Relaxed structures: Fm-3m RbF(100) on P4mm BaTiO3(100)

5 cells of RbF(100) on 5 of BaTiO3(100), with [03-1] along [02-1]; the film is strained by +2.2% and +0.6% in the plane and −0.3% along its normal. The learned potential PET-MAD placed the film on the substrate, for up to three pairs of terminations. DFT then relaxed up to 6 Å on each side of the interface, with the rest of the substrate held and the rest of the film rigid, and the same atoms of each slab alone.

The interface (25 Ba, 35 F, 75 O, 35 Rb and 25 Ti atoms), relaxed in r2SCAN+rVV10:
195
Lattice="-7.9523 4.0379 0 -3.9762 -8.0758 0 0 0 51.2" pbc="T T F"
O -5.971 -6.108 6.835
O -9.947 -2.07 6.835
O -5.971 -2.07 6.835
O -1.995 -2.07 6.835
O -5.971 1.968 6.835
Ba -3.967 -8.055 6.88
Ba -7.943 -4.018 6.88
Ba -3.967 -4.018 6.88
Ba -7.943 0.02 6.88
Ba -3.966 0.02 6.88
O -3.985 -6.096 8.745
Ti -5.949 -6.001 8.727
O -9.943 -4.107 8.737
O -5.966 -4.107 8.737
O -7.961 -2.058 8.745
O -3.985 -2.058 8.745
Ti -9.925 -1.964 8.727
Ti -5.949 -1.964 8.727
Ti -1.972 -1.964 8.727
O -9.943 -0.069 8.737
O -5.966 -0.069 8.737
O -1.99 -0.069 8.737
O -7.961 1.98 8.745
O -3.985 1.98 8.745
Ti -5.949 2.074 8.727
Ba -3.973 -8.062 10.785
O -5.966 -6.103 10.775
Ba -7.949 -4.024 10.785
Ba -3.973 -4.024 10.785
O -9.943 -2.065 10.775
O -5.966 -2.065 10.775
O -1.99 -2.065 10.775
Ba -7.949 0.014 10.785
Ba -3.973 0.014 10.785
O -5.966 1.973 10.775
O -3.976 -6.101 12.745
Ti -5.964 -5.989 12.745
O -9.94 -4.123 12.745
O -5.964 -4.123 12.745
O -7.952 -2.064 12.745
O -3.976 -2.063 12.745
Ti -9.94 -1.951 12.745
Ti -5.964 -1.951 12.745
Ti -1.988 -1.951 12.745
O -9.94 -0.085 12.745
O -5.964 -0.085 12.745
O -1.988 -0.085 12.745
O -7.952 1.974 12.745
O -3.976 1.974 12.745
Ti -5.964 2.087 12.745
Ba -3.976 -8.063 14.733
O -5.964 -6.101 14.733
Ba -7.952 -4.025 14.733
Ba -3.976 -4.025 14.733
O -9.94 -2.064 14.733
O -5.964 -2.063 14.733
O -1.988 -2.063 14.733
Ba -7.952 0.013 14.733
Ba -3.976 0.013 14.733
O -5.964 1.974 14.733
O -3.976 -6.101 16.721
Ti -5.964 -5.989 16.721
O -9.94 -4.123 16.721
O -5.964 -4.123 16.721
O -7.952 -2.064 16.721
O -3.976 -2.063 16.721
Ti -9.94 -1.951 16.721
Ti -5.964 -1.951 16.721
Ti -1.988 -1.951 16.721
O -9.94 -0.085 16.721
O -5.964 -0.085 16.721
O -1.988 -0.085 16.721
O -7.952 1.974 16.721
O -3.976 1.974 16.721
Ti -5.964 2.087 16.721
Ba -3.976 -8.063 18.709
O -5.964 -6.101 18.709
Ba -7.952 -4.025 18.709
Ba -3.976 -4.025 18.709
O -9.94 -2.064 18.709
O -5.964 -2.063 18.709
O -1.988 -2.063 18.709
Ba -7.952 0.013 18.709
Ba -3.976 0.013 18.709
O -5.964 1.974 18.709
Ti -6.03 2.095 20.647
O -3.943 -6.102 20.708
Ti -6.032 -5.961 20.653
O -9.929 -4.14 20.697
O -5.953 -4.131 20.691
O -7.92 -2.072 20.717
O -3.914 -2.073 20.71
Ti -10.004 -1.931 20.728
Ti -6.034 -1.947 20.735
Ti -2.037 -1.937 20.659
O -9.921 -0.092 20.719
O -5.951 -0.096 20.703
O -1.966 -0.097 20.684
O -7.908 1.963 20.677
O -3.944 1.97 20.69
O -5.976 -6.111 22.649
Ba -3.956 -8.035 22.728
O -9.933 -2.08 22.729
O -5.931 -2.082 22.693
O -1.894 -2.03 22.687
Ba -4.016 -0.028 22.702
O -5.986 1.968 22.676
Ba -7.988 -3.975 22.787
Ba -3.987 -4.002 22.8
Ba -7.991 -0.045 22.793
Ti -6.095 -6.011 24.474
Ti -1.977 -1.848 24.528
Ti -6.018 2.034 24.503
O -3.969 -6.13 24.691
O -9.907 -4.243 24.738
O -5.964 -4.233 24.672
O -3.768 -2.044 24.66
Ti -10.1 -1.933 24.748
Ti -6.03 -1.914 24.735
O -9.927 -0.151 24.725
O -5.904 -0.103 24.657
O -1.919 -0.034 24.677
O -3.966 1.883 24.663
O -7.838 -2.078 24.767
O -7.891 1.899 24.786
F -5.604 -2.203 26.567
F -10.076 -2.141 26.741
Rb -4.029 -0.105 27.069
Rb -9.074 0.412 27.369
Rb -4.827 -6.274 27.526
Rb -7.721 -3.198 27.461
Rb -6.632 3.074 27.569
F -1.373 -0.928 27.686
F -7.364 -5.696 27.8
F -6.541 0.539 27.86
F -4.803 -5.98 30.296
Rb -4.545 -3.139 30.29
F -7.322 -2.804 30.312
F -9.704 0.394 30.277
Rb -7.701 -5.722 30.39
Rb -10.034 -2.328 30.438
Rb -1.369 -0.817 30.361
F -4.092 -0.44 30.447
Rb -6.818 0.052 30.38
F -6.488 3.031 30.357
Rb -4.895 -6.006 33.141
F -7.678 -5.602 33.141
F -4.497 -3.179 33.141
Rb -7.281 -2.776 33.141
F -10.064 -2.372 33.141
F -1.317 -0.757 33.141
Rb -4.1 -0.353 33.141
F -6.883 0.051 33.141
Rb -9.666 0.455 33.141
Rb -6.486 2.877 33.141
F -4.895 -6.006 35.926
Rb -7.678 -5.602 35.926
Rb -4.497 -3.179 35.926
F -7.281 -2.776 35.926
Rb -10.064 -2.372 35.926
Rb -1.317 -0.757 35.926
F -4.1 -0.353 35.926
Rb -6.883 0.051 35.926
F -9.666 0.455 35.926
F -6.486 2.877 35.926
Rb -4.895 -6.006 38.711
F -7.678 -5.602 38.711
F -4.497 -3.179 38.711
Rb -7.281 -2.776 38.711
F -10.064 -2.372 38.711
F -1.317 -0.757 38.711
Rb -4.1 -0.353 38.711
F -6.883 0.051 38.711
Rb -9.666 0.455 38.711
Rb -6.486 2.877 38.711
F -4.898 -6.005 41.524
Rb -7.669 -5.594 41.494
Rb -4.488 -3.171 41.494
F -7.283 -2.774 41.524
Rb -10.054 -2.363 41.494
Rb -1.307 -0.748 41.494
F -4.103 -0.352 41.524
Rb -6.873 0.06 41.494
F -9.669 0.456 41.524
F -6.488 2.879 41.524
F -7.681 -5.604 44.235
F -4.5 -3.182 44.235
F -10.066 -2.374 44.235
F -1.319 -0.759 44.235
F -6.885 0.049 44.235
Rb -4.896 -6.006 44.285
Rb -7.282 -2.775 44.285
Rb -4.101 -0.353 44.285
Rb -9.667 0.455 44.285
Rb -6.486 2.878 44.285

The strained slab of Fm-3m RbF(100) alone (35 F and 35 Rb atoms), relaxed in r2SCAN+rVV10:
70
Lattice="-7.9523 4.0379 0 -3.9762 -8.0758 0 0 0 30.24" pbc="T T F"
Rb -4.891 -5.961 6.76
F -7.675 -5.558 6.811
F -4.494 -3.135 6.811
Rb -7.277 -2.731 6.76
F -10.061 -2.328 6.811
F -1.313 -0.712 6.811
Rb -4.096 -0.308 6.76
F -6.88 0.095 6.811
Rb -9.662 0.499 6.76
Rb -6.481 2.922 6.76
F -4.892 -5.961 9.526
F -7.278 -2.731 9.526
F -4.097 -0.308 9.526
F -9.664 0.499 9.526
F -6.483 2.922 9.526
Rb -7.673 -5.558 9.556
Rb -4.492 -3.135 9.556
Rb -10.059 -2.327 9.556
Rb -1.312 -0.712 9.556
Rb -6.878 0.095 9.556
Rb -4.889 -5.962 12.336
F -7.673 -5.558 12.336
F -4.492 -3.136 12.336
Rb -7.275 -2.732 12.336
F -10.058 -2.328 12.336
F -1.311 -0.713 12.336
Rb -4.094 -0.309 12.336
F -6.877 0.095 12.336
Rb -9.661 0.499 12.336
Rb -6.48 2.921 12.336
F -4.889 -5.962 15.122
Rb -7.673 -5.558 15.122
Rb -4.492 -3.136 15.122
F -7.275 -2.732 15.122
Rb -10.058 -2.328 15.122
Rb -1.311 -0.713 15.122
F -4.094 -0.309 15.122
Rb -6.877 0.095 15.122
F -9.661 0.499 15.122
F -6.48 2.921 15.122
Rb -4.889 -5.962 17.907
F -7.673 -5.558 17.907
F -4.492 -3.136 17.907
Rb -7.275 -2.732 17.907
F -10.058 -2.328 17.907
F -1.311 -0.713 17.907
Rb -4.094 -0.309 17.907
F -6.877 0.095 17.907
Rb -9.661 0.499 17.907
Rb -6.48 2.921 17.907
F -4.892 -5.961 20.719
Rb -7.663 -5.55 20.69
Rb -4.482 -3.127 20.69
F -7.278 -2.731 20.719
Rb -10.049 -2.319 20.69
Rb -1.301 -0.704 20.69
F -4.097 -0.308 20.719
Rb -6.868 0.103 20.69
F -9.663 0.5 20.719
F -6.482 2.923 20.719
F -7.675 -5.56 23.431
F -4.494 -3.138 23.431
F -10.06 -2.33 23.431
F -1.313 -0.715 23.431
F -6.879 0.093 23.431
Rb -4.89 -5.962 23.48
Rb -7.276 -2.731 23.48
Rb -4.095 -0.309 23.48
Rb -9.661 0.499 23.48
Rb -6.48 2.922 23.48

The interface (25 Ba, 35 F, 75 O, 35 Rb and 25 Ti atoms), relaxed in r2SCAN+rVV10:
195
Lattice="-7.9523 4.0379 0 -3.9762 -8.0758 0 0 0 51.2" pbc="T T F"
O -3.88 -6.147 6.794
O -9.894 -4.188 6.816
O -5.917 -4.189 6.816
O -7.856 -2.109 6.794
O -3.88 -2.109 6.794
O -9.893 -0.151 6.816
O -5.917 -0.151 6.816
O -1.941 -0.151 6.816
O -7.856 1.929 6.794
O -3.88 1.929 6.794
Ti -6.04 -5.98 6.926
Ti -10.016 -1.942 6.926
Ti -6.04 -1.942 6.926
Ti -2.064 -1.942 6.926
Ti -6.04 2.096 6.926
Ba -7.971 -4.029 8.727
Ba -3.995 -4.029 8.727
Ba -7.971 0.009 8.727
Ba -3.995 0.009 8.727
Ba -0.019 0.009 8.727
O -5.942 -6.109 8.806
O -9.918 -2.072 8.806
O -5.942 -2.072 8.806
O -1.966 -2.072 8.806
O -5.942 1.966 8.806
O -3.928 -6.114 10.794
Ti -6.033 -5.975 10.812
O -9.921 -4.141 10.797
O -5.945 -4.141 10.797
O -7.904 -2.076 10.794
O -3.928 -2.076 10.794
Ti -10.009 -1.937 10.812
Ti -6.033 -1.937 10.812
Ti -2.057 -1.937 10.812
O -9.921 -0.103 10.797
O -5.945 -0.103 10.797
O -1.969 -0.103 10.797
O -7.904 1.962 10.794
O -3.928 1.962 10.794
Ti -6.033 2.101 10.812
Ba -3.976 -8.063 12.78
O -5.964 -6.101 12.78
Ba -7.952 -4.025 12.78
Ba -3.976 -4.025 12.78
O -9.94 -2.064 12.78
O -5.964 -2.063 12.78
O -1.988 -2.063 12.78
Ba -7.952 0.013 12.78
Ba -3.976 0.013 12.78
O -5.964 1.974 12.78
O -3.976 -6.101 14.768
Ti -5.964 -5.989 14.768
O -9.94 -4.123 14.768
O -5.964 -4.123 14.768
O -7.952 -2.064 14.768
O -3.976 -2.063 14.768
Ti -9.94 -1.951 14.768
Ti -5.964 -1.951 14.768
Ti -1.988 -1.951 14.768
O -9.94 -0.085 14.768
O -5.964 -0.085 14.768
O -1.988 -0.085 14.768
O -7.952 1.974 14.768
O -3.976 1.974 14.768
Ti -5.964 2.087 14.768
Ba -3.976 -8.063 16.756
O -5.964 -6.101 16.756
Ba -7.952 -4.025 16.756
Ba -3.976 -4.025 16.756
O -9.94 -2.064 16.756
O -5.964 -2.063 16.756
O -1.988 -2.063 16.756
Ba -7.952 0.013 16.756
Ba -3.976 0.013 16.756
O -5.964 1.974 16.756
O -3.976 -6.101 18.744
Ti -5.964 -5.989 18.744
O -9.94 -4.123 18.744
O -5.964 -4.123 18.744
O -7.952 -2.064 18.744
O -3.976 -2.063 18.744
Ti -9.94 -1.951 18.744
Ti -5.964 -1.951 18.744
Ti -1.988 -1.951 18.744
O -9.94 -0.085 18.744
O -5.964 -0.085 18.744
O -1.988 -0.085 18.744
O -7.952 1.974 18.744
O -3.976 1.974 18.744
Ti -5.964 2.087 18.744
O -5.96 -6.102 20.724
Ba -11.923 -4.03 20.705
Ba -7.958 -4.034 20.705
Ba -3.979 -4.028 20.705
O -9.939 -2.065 20.728
O -5.963 -2.064 20.723
O -1.986 -2.062 20.727
Ba -7.952 0.018 20.705
Ba -3.985 0.014 20.703
O -5.965 1.974 20.702
O -9.937 -4.099 22.749
O -7.944 -2.059 22.745
O -3.966 -2.052 22.744
O -5.968 -0.064 22.733
O -1.985 -0.06 22.749
O -7.953 1.987 22.737
O -3.971 1.981 22.727
O -3.968 -6.096 22.758
Ti -6.011 -6.014 22.757
O -5.966 -4.109 22.75
Ti -9.942 -1.995 22.755
Ti -5.985 -1.939 22.755
Ti -1.976 -1.949 22.754
O -9.935 -0.078 22.756
Ti -5.975 2.074 22.794
Ba -3.976 -4.033 24.515
Ba -3.987 -7.983 24.635
Ba -7.886 -4.008 24.641
Ba -3.983 -0.067 24.64
Ba -8.035 0.02 24.629
O -5.955 1.952 24.642
O -6.005 -6.101 24.668
O -9.923 -2.097 24.674
O -1.962 -2.05 24.669
O -5.957 -2.03 24.666
F -4.412 -6.813 27.649
Rb -7.178 -6.295 27.629
F -6.896 -3.573 27.625
Rb -9.669 -3.03 27.633
Rb -0.934 -1.574 27.638
F -3.689 -1.013 27.607
F -9.165 -0.253 27.619
Rb -6.383 -0.751 27.662
Rb -4.077 -3.887 27.867
F -6.064 2.156 27.87
Rb -4.447 -6.795 30.45
F -6.437 -0.738 30.446
F -7.205 -6.335 30.45
F -4.062 -3.909 30.483
Rb -6.892 -3.535 30.459
F -9.631 -3.06 30.459
F -0.923 -1.512 30.455
Rb -3.667 -1.039 30.459
Rb -9.19 -0.276 30.457
Rb -6.051 2.148 30.482
F -4.457 -6.744 33.244
Rb -7.24 -6.34 33.244
Rb -4.059 -3.917 33.244
F -6.842 -3.513 33.244
Rb -9.626 -3.11 33.244
Rb -0.878 -1.494 33.244
F -3.661 -1.091 33.244
Rb -6.445 -0.687 33.244
F -9.228 -0.283 33.244
F -6.047 2.14 33.244
Rb -4.457 -6.744 36.029
F -7.24 -6.34 36.029
F -4.059 -3.917 36.029
Rb -6.842 -3.513 36.029
F -9.626 -3.11 36.029
F -0.878 -1.494 36.029
Rb -3.661 -1.091 36.029
F -6.445 -0.687 36.029
Rb -9.228 -0.283 36.029
Rb -6.047 2.14 36.029
F -4.457 -6.744 38.815
Rb -7.24 -6.34 38.815
Rb -4.059 -3.917 38.815
F -6.842 -3.513 38.815
Rb -9.626 -3.11 38.815
Rb -0.878 -1.494 38.815
F -3.661 -1.091 38.815
Rb -6.445 -0.687 38.815
F -9.228 -0.283 38.815
F -6.047 2.14 38.815
Rb -4.447 -6.735 41.598
F -7.243 -6.339 41.627
F -4.062 -3.916 41.627
Rb -6.833 -3.505 41.598
F -9.628 -3.108 41.627
F -0.881 -1.493 41.627
Rb -3.652 -1.082 41.598
F -6.447 -0.686 41.627
Rb -9.218 -0.274 41.598
Rb -6.037 2.148 41.598
F -4.459 -6.746 44.339
F -6.844 -3.515 44.339
F -3.663 -1.093 44.339
F -9.23 -0.285 44.339
F -6.049 2.138 44.339
Rb -7.241 -6.339 44.388
Rb -4.06 -3.917 44.388
Rb -9.626 -3.109 44.388
Rb -0.879 -1.494 44.388
Rb -6.445 -0.686 44.388
